Relaxed structures from a DFT study of interstitial N in a stack of monoclinic HfO2(001) between Ti3AlC(001) electrodes

They can include metastable forms and reference structures, such as a clean host or a free molecule. Learned potentials proposed many of the starting structures, and made any amorphous part.

A periodic cell (Al24C16Hf60NO120Ti56, net moment 0.9 μB), relaxed in r2SCAN:
277
Lattice="11.465 0 0 0.1213 11.555 0 -0.1703 -0.0264 27.0617" pbc="T T T"
Al 5.24 0.062 0.015
Ti 5.595 3.145 0.008
Ti 2.571 6.097 0.04
Al 8.353 8.867 0.019
Al 10.977 0.057 0.062
Al 8.263 3.116 0.216
Al 5.406 5.817 0.218
Al 2.513 8.841 0.17
Ti 1.06 1.621 1.84
Ti 6.832 10.263 1.839
Ti 3.894 1.59 1.87
Ti 1.07 4.466 1.886
Ti 9.709 7.329 1.924
C 2.434 0.147 1.977
C 8.177 0.136 2.035
Ti 6.737 1.566 2.02
Ti 9.651 1.556 2.048
Ti 3.887 4.424 2.044
Ti 6.888 7.409 1.99
C 5.402 8.795 1.996
C 11.139 8.798 2.027
Ti 9.676 10.211 1.988
Ti 3.999 10.259 2.013
C 5.346 3.026 2.11
C 11.079 3.022 2.051
Ti 9.695 4.495 2.12
C 2.511 5.911 2.103
C 8.252 5.913 2.065
Ti 1.059 7.324 2.054
Ti 3.987 7.327 2.13
Ti 1.086 10.276 2.07
Ti 6.788 4.491 2.229
Al 5.302 0.146 4.141
Ti 8.081 0.077 4.114
Ti 2.502 0.25 4.083
Al 11.038 0.153 4.098
Al 2.469 3.022 4.132
Ti 11.054 8.724 4.133
Al 2.542 8.809 4.111
Al 8.265 8.805 4.12
Ti 5.492 8.899 4.108
Ti 5.259 2.934 4.207
Al 8.213 3.006 4.173
Ti 11.17 3.068 4.15
Ti 2.434 5.813 4.174
Al 5.374 5.922 4.181
Al 11.114 5.902 4.165
Ti 8.317 5.999 4.185
Ti 1.088 10.268 6.062
C 2.447 0.145 6.178
C 8.178 0.136 6.19
Ti 1.069 1.616 6.248
Ti 9.652 1.558 6.162
Ti 6.774 4.49 6.229
Ti 1.064 7.362 6.233
Ti 3.956 7.359 6.157
C 5.402 8.807 6.192
Ti 9.648 10.184 6.183
Ti 4 10.272 6.233
C 5.352 3.013 6.327
C 11.089 3.034 6.258
Ti 3.867 4.423 6.254
Ti 9.651 4.477 6.266
C 2.494 5.926 6.282
C 8.235 5.928 6.304
Ti 6.891 7.432 6.268
C 11.122 8.809 6.267
Ti 3.897 1.569 6.443
Ti 6.758 1.569 6.372
Ti 9.743 7.306 6.397
Ti 6.808 10.287 6.369
Ti 1.001 4.523 6.454
Al 11 0.086 8.09
Al 8.351 3.003 8.121
Al 5.3 5.927 8.104
Al 2.519 8.876 8.054
Ti 2.243 0.013 8.28
Ti 8.253 0.134 8.305
Ti 5.369 8.631 8.271
Al 5.273 0.086 8.385
Ti 11.109 2.878 8.366
Al 2.469 3.121 8.35
Ti 5.263 3.297 8.404
Ti 8.119 5.745 8.443
Ti 2.43 6.079 8.395
Al 8.343 8.895 8.385
Ti 11.25 8.976 8.401
Al 11.015 5.88 8.494
N 1.049 4.501 8.651
O 9.379 3.104 9.722
O 3.517 3.257 9.935
O 2.478 0.654 10.039
O 7.979 0.877 10.142
O 5.684 8.24 10.143
O 5.265 11.455 10.308
O 0.374 2.37 10.42
O 7.488 4.748 10.398
O 2.601 6.704 10.449
O 11.244 8.785 10.36
Hf 10.931 4.095 10.934
Hf 6.42 6.41 10.873
Hf 1.815 8.513 10.896
Hf 4.061 1.568 10.994
Hf 8.872 10.919 11.081
Hf 7.876 2.804 11.173
Hf 10.144 7.324 11.208
Hf 0.87 0.652 11.289
Hf 3.176 4.951 11.269
Hf 5.448 9.754 11.395
O 5.842 2.496 11.474
O 8.14 7.209 11.596
O 10.412 0.134 11.733
O 1.228 4.672 11.747
O 3.494 9.386 11.675
O 5.093 5.37 12.094
O 7.386 10.038 12.222
O 9.701 3.09 12.322
O 2.79 0.764 12.447
O 0.577 7.564 12.355
O 10.373 5.579 12.489
O 1.26 10.147 12.486
O 8.126 0.925 12.646
O 3.559 3.167 12.56
O 5.873 7.845 12.648
O 9.735 8.674 12.879
O 7.42 3.848 13.037
O 0.521 1.584 13.133
O 2.878 6.038 13.151
O 5.127 10.791 13.188
Hf 5.451 3.523 13.42
Hf 0.86 5.807 13.519
Hf 7.763 8.161 13.474
Hf 3.09 10.444 13.532
Hf 9.984 1.225 13.553
Hf 9.134 4.527 13.903
Hf 4.569 6.835 13.918
Hf 0.009 9.136 13.866
Hf 6.922 11.489 13.93
Hf 2.273 2.216 13.995
O 5.828 1.713 14.245
O 1.301 3.987 14.337
O 8.24 6.366 14.268
O 3.591 8.604 14.283
O 10.569 10.954 14.317
O 5.483 5.135 14.82
O 10.035 2.848 14.916
O 0.924 7.45 14.921
O 7.813 9.779 14.859
O 3.129 0.49 14.981
O 10.823 5.406 15.146
O 8.494 0.782 15.197
O 3.926 3.095 15.177
O 6.281 7.717 15.201
O 1.674 10.019 15.167
O 8.083 4.235 15.713
O 10.369 8.795 15.667
O 1.202 1.908 15.82
O 3.602 6.561 15.813
O 5.944 11.203 15.806
Hf 4.809 1.406 16.138
Hf 0.255 3.717 16.14
Hf 7.166 6.038 16.12
Hf 2.594 8.325 16.14
Hf 9.503 10.635 16.118
Hf 8.562 2.424 16.544
Hf 3.998 4.712 16.545
Hf 10.902 7.034 16.541
Hf 6.335 9.347 16.55
Hf 1.661 0.08 16.588
O 6.545 2.157 16.895
O 1.991 4.472 16.904
O 4.323 9.105 16.897
O 11.232 11.312 16.941
O 8.894 6.695 16.959
O 10.444 2.691 17.504
O 5.892 5.017 17.504
O 1.329 7.306 17.529
O 8.233 9.625 17.514
O 3.564 0.381 17.558
O 8.839 0.542 17.781
O 4.271 2.839 17.776
O 11.186 5.166 17.792
O 6.631 7.476 17.806
O 2.069 9.768 17.83
O 1.285 1.071 18.427
O 8.18 3.487 18.357
O 3.64 5.673 18.445
O 10.529 8.103 18.351
O 5.967 10.321 18.423
Hf 10.73 0.817 18.747
Hf 6.173 3.146 18.73
Hf 1.626 5.439 18.761
Hf 8.52 7.769 18.774
Hf 3.966 10.064 18.783
Hf 3.025 1.802 19.185
Hf 9.903 4.167 19.166
Hf 5.368 6.46 19.189
Hf 0.787 8.744 19.197
Hf 7.703 11.072 19.172
O 6.647 1.331 19.529
O 2.012 3.567 19.502
O 4.361 8.222 19.537
O 11.364 10.569 19.613
O 9.073 6.022 19.676
O 10.782 2.483 20.058
O 1.684 7.07 20.134
O 3.914 0.124 20.156
O 6.291 4.767 20.162
O 8.595 9.395 20.154
O 4.705 2.731 20.349
O 9.269 0.396 20.373
O 0.152 5.018 20.446
O 7.036 7.345 20.414
O 2.474 9.634 20.536
O 8.805 3.843 20.955
O 11.155 8.403 21.009
O 6.664 10.8 21.01
O 1.981 1.478 21.085
O 4.382 6.171 21.062
Hf 5.55 1.004 21.338
Hf 1.019 3.297 21.341
Hf 7.934 5.651 21.44
Hf 3.416 7.938 21.432
Hf 10.302 10.275 21.401
Hf 9.249 2.039 21.724
Hf 4.868 4.32 21.794
Hf 0.243 6.633 21.821
Hf 7.116 8.99 21.828
Hf 2.483 11.217 21.92
O 2.816 3.948 22.115
O 7.291 1.637 22.229
O 5.101 8.737 22.207
O 0.522 10.894 22.375
O 11.139 2.294 22.532
O 9.738 5.957 22.512
O 2.113 6.864 22.67
O 4.252 0.035 22.784
O 6.69 4.638 22.837
O 9.074 9.222 22.768
O 9.57 0.225 22.947
O 5.043 2.453 22.894
O 7.433 7.194 22.967
O 0.559 4.727 23.124
O 2.851 9.346 23.291
O 8.864 3.14 23.581
O 11.328 7.758 23.613
O 4.438 5.312 23.666
O 6.788 10.076 23.675
O 1.945 0.711 23.87
Hf 2.495 4.882 23.928
Hf -0.06 0.836 23.97
Hf 6.974 2.548 24.09
Hf 9.315 7.374 24.063
Hf 4.806 9.801 24.11
Hf 3.775 1.595 24.32
Hf 10.339 4.268 24.267
Hf 6.126 6.196 24.427
Hf 8.649 10.674 24.38
Hf 1.615 8.153 24.494
O 5.319 7.992 24.874
O 7.613 0.816 24.963
O 2.646 3.209 25.024
O 8.135 6.018 25.041
O 11.146 2.578 25.07
O 2.236 6.402 25.173
O 5.346 2.396 25.312
O 10.576 11.234 25.321
O 9.041 8.864 25.423
O 4.296 11.469 25.413
Al 10.859 5.829 26.933
Ti 5.145 8.514 26.911
Ti 2.494 11.469 26.945
Ti 7.887 0.387 26.993
Ti 10.858 3.03 26.965
Al 2.389 3.052 26.957
Ti 7.946 5.71 26.986
Ti 11.004 8.75 26.979
